Relaxed point defects in Cs2In4O7 (P-31m)

Each is one defect in a periodic cell, named by the atoms that it adds and removes. Nearby atoms may have rearranged, and its site needn't be the most stable one. Unless it was free, the lattice is the bulk crystal's, which may come from another functional.

O in place of one Cs atom (Cs11In24O43, charge -3), loosely relaxed in r2SCAN:
78
Lattice="8.593 4.9612 0 0 9.9224 0 0 0 14.935" pbc="T T T"
O 3.05 5.116 0.035
O 8.503 14.69 0.008
O 5.46 10.071 0.086
Cs 5.567 13.073 0.074
In 2.969 5.057 2.089
In 5.717 9.923 2.089
In 8.588 14.788 2.056
O 4.967 4.939 2.603
O 1.853 6.733 2.58
O 7.661 6.655 2.617
O 4.739 8.146 2.593
O 2.008 9.938 2.6
O 7.727 9.906 2.633
O 7.569 13.08 2.625
O 1.952 3.333 2.701
O 4.74 11.664 2.689
In 0.028 3.309 3.75
In 0.008 6.598 3.776
In 5.763 6.599 3.751
In 2.882 8.264 3.753
In 2.887 11.586 3.776
In 5.746 13.214 3.842
O 3.86 6.648 4.917
O 6.755 8.149 4.944
O 1.02 8.184 4.919
O 1.049 1.771 4.966
O 3.915 3.194 5.042
O 0.823 4.97 4.986
O 6.599 4.964 4.972
O 3.736 9.899 4.953
O 6.76 11.662 5.009
In 0.032 9.939 5.437
In 2.84 4.914 5.511
In 5.756 9.905 5.496
Cs 5.71 6.628 7.398
Cs 2.8 8.233 7.45
O 0.027 9.902 7.487
O 5.817 9.859 7.548
Cs 8.532 11.55 7.497
Cs 0.033 3.249 7.582
O 2.783 4.903 7.571
Cs 2.931 11.517 7.555
Cs 5.733 3.353 7.689
In 0.086 0.076 9.587
In 2.582 4.922 9.726
O 4.529 7.988 9.663
In 5.81 9.717 9.703
O 7.511 6.685 9.922
O 1.813 6.867 9.854
O 2.111 9.894 9.932
O 7.948 9.977 9.924
O 1.81 3 9.993
O 4.827 11.576 10.033
O 4.67 4.825 10.13
O 7.597 13.247 10.093
In 5.644 6.554 10.984
In 0.066 6.646 11.141
In 2.94 8.275 11.137
In 2.913 11.494 11.233
In 5.724 13.145 11.263
In 8.547 8.306 11.464
O 6.334 8.511 11.463
O 1.415 5.013 11.87
O 0.906 1.484 12.186
O 3.873 9.885 12.304
O 6.466 4.986 12.399
O 4.01 6.819 12.395
O 1.089 8.12 12.386
O 6.865 11.694 12.416
O 3.897 3.106 12.491
In 3.188 5.013 12.914
In 8.475 14.689 12.868
In 6.032 9.832 13.047
O 7.905 8.811 13.517
Cs 1.545 2.441 14.844
Cs 0.127 6.179 14.89
Cs 6.154 6.857 14.881
Cs 2.892 8.583 14.854

O in place of one Cs atom (Cs11In24O43, charge -2, atomic moments summing to 0.9 μB), loosely relaxed in r2SCAN:
78
Lattice="8.593 4.9612 0 0 9.9224 0 0 0 14.935" pbc="T T T"
O 3.022 5.082 0.034
O 8.528 14.694 0.004
O 5.487 10.07 0.091
Cs 5.608 13.139 0.109
In 2.954 5.051 2.094
In 5.692 9.939 2.11
In 8.585 14.794 2.056
O 4.956 4.95 2.602
O 1.845 6.734 2.574
O 7.649 6.658 2.604
O 4.731 8.15 2.59
O 2.008 9.942 2.588
O 7.71 9.908 2.625
O 7.567 13.083 2.618
O 1.931 3.325 2.681
O 4.717 11.686 2.661
In 0.018 3.311 3.734
In 2.878 1.667 3.772
In 0.001 6.597 3.772
In 5.759 6.603 3.754
In 2.875 8.269 3.754
In 5.738 13.217 3.83
O 3.864 6.665 4.922
O 1.021 8.176 4.932
O 3.735 9.905 4.949
O 1.041 1.77 4.958
O 3.904 3.2 5.027
O 0.826 4.969 4.975
O 6.592 4.959 4.971
O 6.757 8.146 4.951
O 6.751 11.66 5.003
In 0.026 9.934 5.425
In 2.845 4.927 5.502
In 5.754 9.897 5.501
Cs 5.716 6.601 7.42
Cs 0.026 3.27 7.511
Cs 2.854 8.221 7.459
O 0.016 9.927 7.479
Cs 2.922 11.527 7.524
Cs 8.568 11.549 7.479
O 2.799 4.919 7.559
O 5.805 9.862 7.556
Cs 5.721 13.222 7.637
In 0.065 0.055 9.56
In 2.652 4.932 9.684
In 5.83 9.744 9.695
O 4.609 8.038 9.777
O 1.837 6.843 9.868
O 2.092 9.892 9.948
O 7.917 9.944 9.941
O 1.838 3.031 9.954
O 7.539 6.711 9.95
O 4.726 4.845 10.093
O 4.826 11.562 10.065
O 7.597 13.212 10.062
In 5.673 6.542 11.051
In 0.067 6.636 11.151
In 2.915 8.27 11.161
In 2.903 11.515 11.21
In 5.732 13.165 11.25
In 0.019 3.319 11.318
O 6.394 8.461 11.69
O 1.349 4.993 11.906
O 0.928 1.551 12.214
O 3.783 9.905 12.349
O 6.5 4.98 12.399
O 3.985 6.799 12.391
O 1.072 8.12 12.389
O 6.852 11.708 12.42
O 3.904 3.117 12.471
In 3.142 5.002 12.918
In 8.517 14.731 12.872
In 5.829 9.977 13.016
O 7.817 8.808 13.396
Cs 1.791 2.272 14.884
Cs 0.09 6.124 14.91
Cs 6.146 6.876 14.896
Cs 2.865 8.478 14.907

O in place of one In atom (Cs12In23O43, charge +1, atomic moments summing to 1.7 μB), loosely relaxed in r2SCAN:
78
Lattice="8.593 4.9612 0 0 9.9224 0 0 0 14.935" pbc="T T T"
Cs 0.05 3.26 0.017
O 2.847 4.96 0.005
Cs 5.772 6.61 0.047
Cs 0.046 6.59 0.081
Cs 5.803 13.244 0.084
O 0.448 9.928 0.695
O 0.633 9.886 2.014
In 2.861 4.953 2.059
In 5.691 9.92 2.06
O 2.024 9.919 2.342
O 7.388 7.054 2.465
O 7.398 12.791 2.49
O 1.842 3.22 2.579
O 4.866 4.951 2.56
O 1.842 6.686 2.577
O 4.622 8.203 2.559
O 7.706 9.91 2.551
O 4.615 11.637 2.556
In 5.708 6.633 3.719
In 8.555 8.283 3.748
In 5.712 13.204 3.725
In 2.858 1.732 3.78
In 2.861 8.183 3.776
In 8.553 11.552 3.755
O 0.994 1.747 4.864
O 0.816 4.962 4.941
O 6.544 4.967 4.852
O 1.006 8.165 4.855
O 3.619 9.925 4.87
O 3.885 3.218 4.972
O 3.884 6.7 4.961
O 6.7 8.183 4.987
O 6.696 11.661 4.993
In 8.564 4.952 5.203
In 2.847 4.962 5.416
In 5.659 9.922 5.418
O 8.556 14.794 7.297
Cs 5.712 6.631 7.444
Cs 8.572 8.292 7.427
Cs 2.862 1.664 7.455
Cs 5.711 3.33 7.453
O 2.831 4.967 7.477
Cs 2.846 8.27 7.465
O 5.606 9.945 7.482
Cs 8.573 11.586 7.46
In 0.053 0.111 9.283
In 2.856 4.955 9.534
In 5.71 9.926 9.538
O 1.842 3.193 10.01
O 4.884 4.952 10.038
O 1.838 6.709 10.03
O 7.581 6.7 10.01
O 4.714 8.156 10.002
O 1.995 9.915 10.02
O 7.746 9.958 10.006
O 4.743 11.713 10.012
O 7.752 13.428 10.364
In 5.709 6.621 11.214
In 2.884 8.252 11.198
In 8.591 8.266 11.196
In 2.867 11.576 11.187
In 5.687 3.324 11.257
In 0.031 6.581 11.253
In 8.523 14.74 12.221
O 0.959 1.648 12.348
O 3.743 9.928 12.33
O 3.845 3.196 12.4
O 0.847 4.922 12.393
O 3.874 6.709 12.385
O 6.748 8.177 12.362
O 6.757 11.696 12.382
O 6.5 4.996 12.517
O 1.087 8.11 12.508
In 2.87 4.966 12.889
In 5.76 9.933 12.875
Cs 2.949 11.588 14.848
Cs 2.915 8.245 14.874
O 5.706 9.933 14.931

O in place of one In atom (Cs12In23O43, charge -1), loosely relaxed in r2SCAN:
78
Lattice="8.593 4.9612 0 0 9.9224 0 0 0 14.935" pbc="T T T"
O 5.778 9.98 0.005
Cs 2.448 1.47 0.148
Cs 0.111 7.192 0.072
Cs 6.297 6.329 0.22
In 2.882 5.008 2.034
In 5.874 10.201 2.071
O 7.097 12.356 2.354
O 4.9 5.012 2.55
O 1.873 6.76 2.538
O 8.081 6.47 2.611
O 7.811 9.682 2.583
O 4.434 11.612 2.55
O 1.908 3.325 2.69
O 4.799 8.317 2.693
O 1.593 10.172 2.658
O 0.145 0.231 2.922
In 8.519 11.515 3.683
In 5.684 13.159 3.676
In 5.667 6.599 3.803
In 2.836 8.241 3.766
In 2.807 1.714 3.871
In 0.067 3.289 3.856
O 6.539 4.909 4.851
O 0.947 8.121 4.851
O 3.914 3.224 4.975
O 0.812 5.007 4.978
O 3.842 6.712 4.959
O 6.753 8.051 4.963
O 3.586 9.882 4.962
O 6.65 11.554 4.964
O 1.044 1.825 5.115
In 8.585 4.971 5.289
In 2.839 4.946 5.41
In 5.649 9.799 5.379
Cs 8.566 11.565 7.415
Cs 5.72 13.209 7.405
O 8.562 14.84 7.388
O 2.876 4.964 7.453
Cs 5.718 6.581 7.514
Cs 2.833 8.247 7.486
Cs 8.575 8.256 7.507
O 5.663 9.811 7.453
Cs 2.854 11.563 7.524
In 2.872 4.973 9.515
In 0.002 9.919 9.458
In 5.724 9.92 9.517
O 1.859 3.22 9.943
O 1.861 6.73 9.935
O 7.581 13.13 9.94
O 4.898 4.977 9.953
O 7.586 6.714 9.968
O 4.726 8.163 9.998
O 2.031 9.939 9.953
O 7.752 9.93 9.968
O 4.719 11.68 9.967
In 0.016 3.328 11.15
In 5.738 3.329 11.136
In 0.016 6.638 11.148
In 2.872 1.673 11.174
In 5.739 6.62 11.2
In 2.875 8.28 11.155
O 1.035 8.198 12.245
O 1.031 1.81 12.281
O 3.875 3.242 12.306
O 0.877 5.002 12.305
O 6.569 4.964 12.297
O 3.882 6.718 12.344
O 3.739 9.939 12.347
O 6.751 11.696 12.327
O 6.761 8.201 12.36
In 0.026 0.037 12.781
In 2.88 4.978 12.851
In 5.758 9.957 12.869
O 0.064 0.038 14.766
Cs 0.028 3.779 14.842
Cs 5.451 13.056 14.825
O 2.885 4.967 14.915
Cs 3.35 8.127 14.884

O in place of one In atom (Cs12In23O43, charge -3), loosely relaxed in r2SCAN:
78
Lattice="8.593 4.9612 0 0 9.9224 0 0 0 14.935" pbc="T T T"
O 5.645 9.896 0.037
O 2.851 4.977 0.064
Cs 3 8.348 0.052
O 0.051 9.912 0.084
Cs 8.54 8.278 0.295
Cs 5.925 13.06 0.593
O 7.769 10.588 2.053
O 2.147 2.917 2.24
In 5.906 9.748 2.162
In 0.186 0.301 2.276
In 2.605 4.909 2.26
O 7.248 6.624 2.257
O 1.897 6.879 2.323
O 2.254 9.843 2.323
O 4.7 8.099 2.471
O 4.673 4.82 2.795
O 4.961 11.436 3.049
O 7.732 13.509 3.066
In 0.101 6.598 3.635
In 5.709 6.555 3.652
In 2.892 8.245 3.693
In 2.825 11.488 3.663
In 5.724 3.335 3.963
O 6.877 9.225 4.131
O 1.466 5.014 4.285
O 0.801 1.03 4.35
O 3.972 6.793 4.965
O 1.163 7.873 5.036
O 6.163 8.224 5.024
O 3.509 9.923 5.019
O 3.851 3.02 5.14
O 6.382 5.039 5.174
O 6.92 11.905 5.198
In 8.41 14.382 5.329
In 3.183 4.977 5.418
In 5.481 10.384 5.351
Cs 0.171 3.189 5.779
Cs 2.897 8.219 7.375
O 0.02 9.76 7.438
O 2.881 4.954 7.477
Cs 0.02 6.282 7.525
Cs 6.043 6.827 7.547
O 5.591 10.123 7.457
Cs 2.675 1.703 7.597
Cs 5.739 3.362 7.633
In 2.901 4.983 9.537
In 0.034 9.852 9.5
In 5.693 9.958 9.505
O 4.918 4.963 10.047
O 1.852 6.72 9.99
O 4.759 8.164 10.01
O 2.055 9.931 10.001
O 7.705 9.903 10.049
O 7.574 13.098 10.035
O 1.894 3.239 10.058
O 7.636 6.642 10.064
O 4.717 11.71 10.061
In 2.881 1.663 11.222
In 0.019 3.295 11.181
In 0.01 6.61 11.187
In 5.758 6.605 11.218
In 2.887 8.271 11.176
In 5.752 13.228 11.287
O 0.876 4.966 12.337
O 3.865 6.688 12.334
O 1.018 8.234 12.303
O 3.772 9.916 12.32
O 1.044 1.762 12.398
O 3.902 3.224 12.413
O 6.607 4.955 12.411
O 6.772 8.144 12.404
O 6.768 11.655 12.413
In 5.774 9.897 12.932
In 0.027 0.032 12.977
In 2.876 4.948 12.961
Cs 0.205 6.64 14.713
Cs 2.93 1.726 14.808
Cs 5.691 6.424 14.876

O in place of one In atom (Cs12In23O43, charge -5), loosely relaxed in r2SCAN:
78
Lattice="8.593 4.9612 0 0 9.9224 0 0 0 14.935" pbc="T T T"
Cs 2.853 1.904 0.047
O 3.035 5.023 0.043
Cs 5.881 6.617 0.044
Cs 3.008 8.428 0.008
O 0.067 9.947 0.091
Cs 6.047 13.11 0.34
Cs 0.011 3.591 1.105
O 7.505 11.073 1.744
In 5.761 9.979 2.144
In 3.058 5.202 2.236
O 2.225 9.956 2.239
In 0.148 0.241 2.311
O 1.722 6.802 2.297
O 5.087 4.861 2.476
O 7.334 6.673 2.473
O 4.654 8.162 2.45
O 4.72 11.733 2.645
O 2.163 3.404 2.734
O 7.772 13.504 3.178
In 2.786 8.274 3.6
In 8.449 11.392 3.638
In 2.838 11.556 3.687
In 5.704 6.666 3.789
O 7.005 9.52 3.788
In 5.674 3.335 3.887
O 3.614 6.307 4.262
O 0.88 0.985 4.389
O 3.612 9.936 4.864
O 1.209 7.924 5.015
O 3.817 3.04 5.146
O 0.873 5.208 5.052
O 6.366 4.996 5.194
O 6.726 11.873 5.169
In 5.66 9.943 5.341
In 8.378 14.328 5.295
In 2.808 4.808 5.387
O 5.588 7.851 5.527
Cs 8.349 7.933 5.723
Cs 3.072 8.106 7.183
Cs 2.558 1.61 7.419
O 0.037 9.705 7.445
O 3.051 4.977 7.482
Cs 0.03 6.309 7.461
O 5.588 10.122 7.491
Cs 5.651 13.115 7.528
Cs 6.045 6.516 7.77
In 2.905 4.937 9.519
In 0.109 9.784 9.493
In 5.761 9.915 9.496
O 2.136 9.905 9.95
O 1.936 3.168 10.007
O 1.91 6.716 9.969
O 7.782 9.853 10.04
O 7.592 13.071 10.029
O 4.835 8.132 10.056
O 4.785 11.662 10.093
O 4.897 4.932 10.157
O 7.724 6.555 10.172
In 0.065 6.584 11.143
In 2.938 8.263 11.149
In 0.093 3.268 11.207
In 2.937 11.555 11.206
In 5.814 6.588 11.28
In 5.8 13.197 11.283
O 1.038 4.953 12.246
O 1.03 8.274 12.233
O 3.787 9.901 12.319
O 1.125 1.752 12.409
O 3.962 3.166 12.439
O 3.925 6.734 12.375
O 6.843 8.158 12.407
O 6.838 11.607 12.379
O 6.628 4.93 12.461
In 3.02 4.946 12.946
In 5.791 9.889 12.937
In 0.061 0.061 12.987
Cs 0.339 6.57 14.59
O 5.496 9.853 14.932

O in place of one In atom (Cs12In23O43, charge +2, atomic moments summing to 0.7 μB), loosely relaxed in r2SCAN:
78
Lattice="8.593 4.9612 0 0 9.9224 0 0 0 14.935" pbc="T T T"
O 2.853 4.952 0.004
Cs 0.039 6.555 0.022
Cs 5.784 13.257 0.018
O 0.417 9.93 0.69
In 2.853 4.953 2.048
O 0.601 9.918 2.008
In 5.702 9.923 2.047
O 1.976 9.926 2.35
O 7.399 6.995 2.451
O 7.408 12.843 2.469
O 1.834 3.217 2.579
O 4.852 4.953 2.583
O 1.836 6.689 2.575
O 4.664 8.181 2.556
O 7.721 9.916 2.561
O 4.66 11.664 2.554
In 2.86 1.737 3.771
In 5.657 3.306 3.77
In 5.656 6.612 3.763
In 2.861 8.181 3.766
In 8.584 8.312 3.769
In 8.59 11.525 3.779
O 0.981 1.745 4.838
O 6.564 4.965 4.829
O 0.991 8.176 4.824
O 3.633 9.925 4.82
O 6.703 8.175 4.922
O 6.702 11.67 4.922
O 3.865 3.212 4.996
O 0.817 4.962 4.985
O 3.862 6.707 4.982
In 8.573 4.955 5.254
In 5.67 9.923 5.402
In 2.844 4.961 5.456
O 8.564 14.787 7.318
Cs 2.869 1.666 7.468
Cs 5.722 3.325 7.5
O 2.847 4.966 7.503
Cs 5.703 6.624 7.483
Cs 2.853 8.276 7.481
Cs 8.575 8.294 7.457
O 5.64 9.946 7.456
Cs 8.585 11.59 7.506
In 0.057 0.112 9.308
In 5.713 9.924 9.531
In 2.859 4.955 9.561
O 1.842 3.189 10.012
O 4.891 4.951 10.04
O 1.838 6.711 10.036
O 7.578 6.705 10.006
O 4.716 8.157 9.995
O 2.003 9.913 10.026
O 7.747 9.958 10.001
O 4.744 11.709 10.004
O 7.75 13.421 10.369
In 5.713 6.622 11.212
In 2.885 8.252 11.204
In 8.59 8.266 11.192
In 2.87 11.573 11.191
In 5.692 3.32 11.257
In 0.03 6.581 11.255
In 8.528 14.74 12.228
O 3.738 9.926 12.342
O 0.959 1.65 12.352
O 3.85 3.195 12.404
O 0.846 4.92 12.399
O 3.877 6.708 12.389
O 6.749 8.176 12.366
O 6.756 11.693 12.389
O 6.504 4.996 12.518
O 1.084 8.108 12.516
In 2.87 4.964 12.885
In 5.754 9.929 12.866
Cs 2.952 11.585 14.837
Cs 0.048 3.241 14.883
Cs 5.726 6.624 14.924
Cs 2.893 8.25 14.864
O 5.721 9.93 14.93

O in place of one In atom (Cs12In23O43, charge -2, atomic moments summing to 0.9 μB), loosely relaxed in r2SCAN:
78
Lattice="8.593 4.9612 0 0 9.9224 0 0 0 14.935" pbc="T T T"
Cs 2.997 8.354 0.024
O 5.627 9.891 0.042
O 2.844 4.947 0.058
O 0.06 9.927 0.097
Cs 8.511 8.286 0.27
Cs 5.931 13.048 0.494
In 5.877 9.754 2.141
O 7.766 10.533 2.07
In 2.666 4.949 2.185
In 0.182 0.304 2.262
O 2.06 2.976 2.341
O 7.28 6.668 2.272
O 1.888 6.885 2.33
O 2.26 9.856 2.324
O 4.693 8.092 2.481
O 4.701 4.817 2.73
O 4.931 11.449 3.002
O 7.726 13.503 3.02
In 5.723 6.536 3.629
In 0.064 6.63 3.603
In 2.897 8.258 3.701
In 2.829 11.471 3.691
In 5.733 3.325 3.917
O 1.543 5.022 4.201
O 6.821 9.214 4.163
O 0.808 1.022 4.352
O 3.981 6.779 4.931
O 1.154 7.851 5.015
O 6.146 8.222 5.035
O 3.519 9.912 5.034
O 3.868 3.004 5.131
O 6.379 5.023 5.153
O 6.922 11.9 5.18
In 8.414 14.385 5.348
In 3.233 4.961 5.435
In 5.465 10.417 5.402
Cs 0.2 3.214 5.682
Cs 2.906 8.209 7.39
O 0.018 9.757 7.434
O 2.865 4.946 7.466
O 5.599 10.125 7.47
Cs 2.625 1.707 7.624
Cs 0.023 6.255 7.556
Cs 6.097 6.852 7.567
Cs 5.734 3.366 7.668
In 2.902 4.982 9.538
In 0.036 9.844 9.509
In 5.688 9.961 9.523
O 1.852 6.719 9.991
O 4.759 8.161 10.016
O 2.057 9.928 10.002
O 7.574 13.089 10.036
O 1.897 3.241 10.07
O 4.917 4.962 10.053
O 7.642 6.635 10.072
O 7.701 9.899 10.062
O 4.712 11.712 10.066
In 0.017 3.293 11.193
In 0.011 6.606 11.199
In 5.763 6.603 11.227
In 2.888 8.27 11.182
In 2.881 11.582 11.237
In 5.754 13.224 11.294
O 3.866 6.686 12.346
O 1.02 8.232 12.316
O 3.763 9.916 12.346
O 1.047 1.766 12.415
O 3.909 3.212 12.437
O 0.872 4.965 12.358
O 6.607 4.952 12.425
O 6.771 8.14 12.42
O 6.771 11.655 12.429
In 2.877 4.942 12.94
In 5.769 9.896 12.931
In 0.028 0.033 12.985
Cs 0.215 6.662 14.724
Cs 2.908 1.743 14.844
Cs 5.686 6.432 14.875

O in place of one In atom (Cs12In23O43, charge -4, atomic moments summing to 0.9 μB), loosely relaxed in r2SCAN:
78
Lattice="8.593 4.9612 0 0 9.9224 0 0 0 14.935" pbc="T T T"
Cs 2.83 1.874 0.002
O 3.024 5.034 0.053
O 0.069 9.894 0.085
Cs 5.981 13.133 0.33
Cs 0.015 3.522 1.086
O 7.533 10.878 2.001
In 5.64 9.932 2.107
In 3.048 5.198 2.23
O 2.257 9.954 2.225
In 0.173 0.218 2.281
O 1.734 6.821 2.312
O 7.331 6.618 2.415
O 4.628 8.101 2.387
O 5.07 4.837 2.485
O 4.732 11.725 2.64
O 2.159 3.407 2.733
O 7.782 13.492 3.16
In 2.816 8.288 3.59
In 2.838 1.65 3.68
In 5.719 6.624 3.727
O 6.912 9.362 3.723
In 8.583 11.502 3.724
In 5.695 3.319 3.884
O 3.642 6.343 4.298
O 0.882 1.013 4.35
O 3.621 9.935 4.847
O 1.216 7.968 5.017
O 3.845 3.035 5.146
O 0.9 5.212 5.057
O 6.76 11.811 5.134
O 6.372 4.987 5.183
In 8.399 14.395 5.3
In 2.848 4.816 5.394
O 5.722 7.911 5.408
In 5.642 10.002 5.358
Cs 8.419 7.946 5.764
Cs 3.027 8.143 7.214
O 0.045 9.739 7.438
Cs 2.601 1.655 7.488
O 3.052 4.985 7.486
Cs 0.04 6.273 7.509
O 5.58 10.098 7.489
Cs 5.694 13.133 7.539
Cs 6.01 6.572 7.739
In 2.922 4.949 9.526
In 0.087 9.814 9.489
In 5.747 9.921 9.504
O 1.931 3.195 10.034
O 1.902 6.71 9.978
O 4.815 8.139 10.049
O 2.11 9.91 9.97
O 7.604 13.083 10.037
O 4.922 4.936 10.125
O 7.703 6.591 10.142
O 7.761 9.869 10.064
O 4.773 11.672 10.085
In 0.078 3.279 11.22
In 0.061 6.593 11.165
In 2.926 8.26 11.153
In 2.927 11.564 11.213
In 5.806 6.591 11.266
In 5.795 13.208 11.278
O 0.991 4.961 12.303
O 1.045 8.235 12.28
O 3.782 9.906 12.321
O 1.105 1.743 12.404
O 3.952 3.184 12.436
O 6.634 4.936 12.446
O 3.918 6.716 12.357
O 6.821 8.162 12.405
O 6.826 11.631 12.39
In 5.787 9.902 12.912
In 0.063 0.036 12.982
In 2.985 4.95 12.955
Cs 0.254 6.581 14.674
Cs 5.887 6.612 14.923
Cs 2.971 8.382 14.89
O 5.546 9.926 14.924

Cs in place of one O atom (Cs13In24O41, charge +1), loosely relaxed in r2SCAN:
78
Lattice="8.593 4.9612 0 0 9.9224 0 0 0 14.935" pbc="T T T"
Cs 5.757 6.581 0.045
Cs 8.592 8.282 0.038
O 5.51 9.931 0.046
Cs 0.055 6.669 0.066
O 0.078 9.927 0.104
Cs 5.733 13.188 0.065
Cs 2.624 9.89 1.86
In 2.887 4.964 2.048
In 5.848 9.92 2.118
In 8.202 4.984 2.282
O 7.394 6.961 2.431
O 7.872 9.923 2.482
O 7.421 12.914 2.454
O 1.962 3.148 2.591
O 4.894 4.955 2.603
O 1.966 6.779 2.603
O 4.674 11.596 2.746
O 4.68 8.247 2.762
In 0.014 3.312 3.719
In 0.015 6.613 3.727
In 5.772 6.63 3.792
In 5.773 13.212 3.794
In 2.97 1.931 4.102
In 2.973 7.985 4.126
O 0.913 4.964 4.842
O 6.654 4.962 4.864
O 3.589 9.924 4.942
O 6.77 11.627 4.945
O 1.078 1.882 5.012
O 1.08 8.045 5.023
O 6.778 8.209 4.957
O 4.051 3.309 5.167
O 4.055 6.595 5.166
In 0.118 9.924 5.305
In 5.692 9.917 5.418
In 2.849 4.953 5.537
O 0.036 9.926 7.397
Cs 0.02 3.323 7.485
O 2.687 4.979 7.55
Cs 0.022 6.603 7.48
Cs 5.804 6.597 7.496
O 5.617 9.941 7.464
Cs 5.793 13.223 7.508
Cs 2.901 8.253 7.57
Cs 2.89 11.58 7.567
In 0.003 0.002 9.47
In 5.734 9.923 9.518
In 2.901 4.971 9.581
O 2.046 9.922 9.899
O 1.841 3.231 10.015
O 4.943 4.953 9.951
O 1.825 6.706 9.993
O 7.597 6.711 9.998
O 4.755 8.147 9.967
O 4.752 11.697 9.971
O 7.602 13.141 10.013
O 7.735 9.92 10.05
In 2.869 8.278 11.044
In 2.873 11.569 11.054
In 5.762 6.601 11.167
In 8.586 8.263 11.201
In 8.589 11.583 11.203
In 5.76 13.242 11.177
O 3.868 3.248 12.247
O 3.852 6.654 12.205
O 3.781 9.926 12.234
O 1.006 1.692 12.291
O 1.021 8.226 12.305
O 0.817 4.965 12.414
O 6.541 4.966 12.423
O 6.743 8.148 12.428
O 6.75 11.701 12.428
In 2.846 4.953 12.816
In 8.551 4.956 12.94
In 5.782 9.928 12.889
Cs 2.877 1.854 14.327
Cs 2.951 8.078 14.299
O 2.914 4.969 14.9

Cs in place of one O atom (Cs13In24O41, charge +3), loosely relaxed in r2SCAN:
78
Lattice="8.593 4.9612 0 0 9.9224 0 0 0 14.935" pbc="T T T"
Cs 2.744 1.951 0.013
O 2.853 4.96 0.032
Cs 8.523 4.978 0.003
Cs 5.474 6.409 0.053
Cs 0.268 6.53 0.06
In 5.707 9.93 2.04
In 2.839 4.968 2.106
O 2.104 9.944 2.365
O 7.583 6.628 2.465
O 4.74 8.154 2.492
O 7.735 9.93 2.497
O 4.72 11.696 2.487
O 7.58 13.208 2.451
O 1.832 3.21 2.571
O 4.859 4.954 2.584
O 1.844 6.735 2.555
In 0.141 9.917 2.999
In 5.713 6.631 3.704
In 2.911 8.282 3.669
In 8.557 8.288 3.671
In 2.908 11.575 3.679
In 8.559 11.575 3.682
In 5.712 13.218 3.695
O 0.867 8.431 4.615
O 0.872 1.55 4.688
O 3.857 3.185 4.921
O 0.825 4.978 4.901
O 6.522 4.972 4.945
O 3.848 6.739 4.907
O 6.746 8.164 4.891
O 3.722 9.93 4.864
O 6.744 11.697 4.889
In 2.862 4.962 5.397
In 5.743 9.932 5.401
In 8.426 4.981 5.66
Cs 2.826 1.682 7.433
Cs 8.527 8.333 7.425
O 2.867 4.94 7.468
Cs 0.062 6.627 7.523
Cs 5.68 6.574 7.477
Cs 2.95 8.273 7.451
O 0.461 9.609 7.47
O 5.744 9.931 7.467
Cs 5.7 13.152 7.488
In 8.49 5.101 9.275
In 2.866 4.936 9.532
In 5.725 9.918 9.538
O 1.835 3.187 10.043
O 4.898 4.951 10.044
O 7.533 6.751 9.974
O 4.679 8.175 10.026
O 7.76 9.945 10.014
O 4.698 11.677 10.033
O 1.854 6.684 10.076
O 1.726 9.921 10.312
O 7.702 13.352 10.262
In 5.699 6.612 11.244
In 8.586 8.28 11.226
In 2.848 1.684 11.259
In 5.702 3.321 11.256
In 0.024 6.566 11.268
In 2.874 8.221 11.25
In 0.077 9.79 11.944
O 6.709 8.188 12.345
O 3.873 3.218 12.435
O 3.884 6.701 12.439
O 3.675 9.937 12.378
O 6.743 11.678 12.371
O 0.923 1.717 12.476
O 0.821 4.924 12.453
O 6.643 4.987 12.473
O 1.056 8.088 12.574
In 5.7 9.938 12.828
In 2.845 4.966 12.894
Cs 8.254 8.353 14.87
Cs 3.049 8.483 14.889
O 5.715 9.918 14.901
Cs 5.771 12.934 14.919

Cs in place of one O atom (Cs13In24O41, charge +2, atomic moments summing to 0.7 μB), loosely relaxed in r2SCAN:
78
Lattice="8.593 4.9612 0 0 9.9224 0 0 0 14.935" pbc="T T T"
O 8.344 4.967 0.015
Cs 0.004 6.6 0.042
Cs 8.561 8.268 0.035
In 7.183 4.958 1.754
In 3.014 4.963 2.028
In 5.803 9.927 2.066
Cs 1.492 9.946 2.267
O 5.146 4.954 2.451
O 7.598 6.815 2.506
O 7.851 9.919 2.536
O 7.601 13.024 2.504
O 2.044 3.179 2.62
O 2.036 6.748 2.601
O 4.754 8.188 2.634
O 4.745 11.658 2.634
In 0.119 3.337 3.732
In 0.12 6.589 3.727
In 5.881 6.701 3.843
In 5.88 13.144 3.845
In 3.124 1.895 4.029
In 3.119 8.032 4.013
O 1.139 1.695 4.817
O 6.758 4.963 4.798
O 1.142 8.231 4.812
O 0.942 4.969 4.929
O 3.751 9.925 4.891
O 6.9 8.193 4.984
O 6.897 11.646 4.978
O 4.133 3.311 5.133
O 4.125 6.61 5.117
In 5.82 9.919 5.434
In 2.918 4.96 5.518
In 0.103 9.921 5.476
Cs 0.045 3.317 7.509
O 2.825 4.956 7.539
Cs 0.06 6.616 7.502
Cs 5.796 6.604 7.544
O 0.084 9.905 7.495
O 5.725 9.915 7.475
Cs 2.924 8.27 7.585
Cs 2.909 11.582 7.591
Cs 5.796 13.222 7.55
In 0.015 9.923 9.55
In 5.757 9.925 9.529
In 2.852 4.965 9.577
O 1.844 3.208 10.046
O 4.888 4.959 9.979
O 1.837 6.72 10.032
O 7.595 6.712 10.009
O 4.719 8.181 9.999
O 2.041 9.921 9.997
O 7.769 9.918 10.021
O 4.712 11.668 9.988
O 7.598 13.134 10.018
In 5.719 3.306 11.13
In 5.721 6.617 11.13
In 2.859 8.28 11.163
In 8.589 8.266 11.213
In 2.862 11.566 11.166
In 8.59 11.578 11.211
O 3.86 3.213 12.347
O 6.513 4.965 12.343
O 3.849 6.709 12.338
O 1.002 1.723 12.399
O 0.802 4.966 12.423
O 1.004 8.199 12.402
O 6.732 8.152 12.373
O 3.721 9.927 12.371
O 6.725 11.684 12.358
In 2.828 4.959 12.83
In 8.52 4.961 12.844
In 5.756 9.918 12.844
Cs 2.852 1.729 14.648
Cs 5.637 6.695 14.612
Cs 2.854 8.242 14.634
Cs 5.68 13.133 14.605
O 2.927 4.953 14.905
O 5.687 9.921 14.929
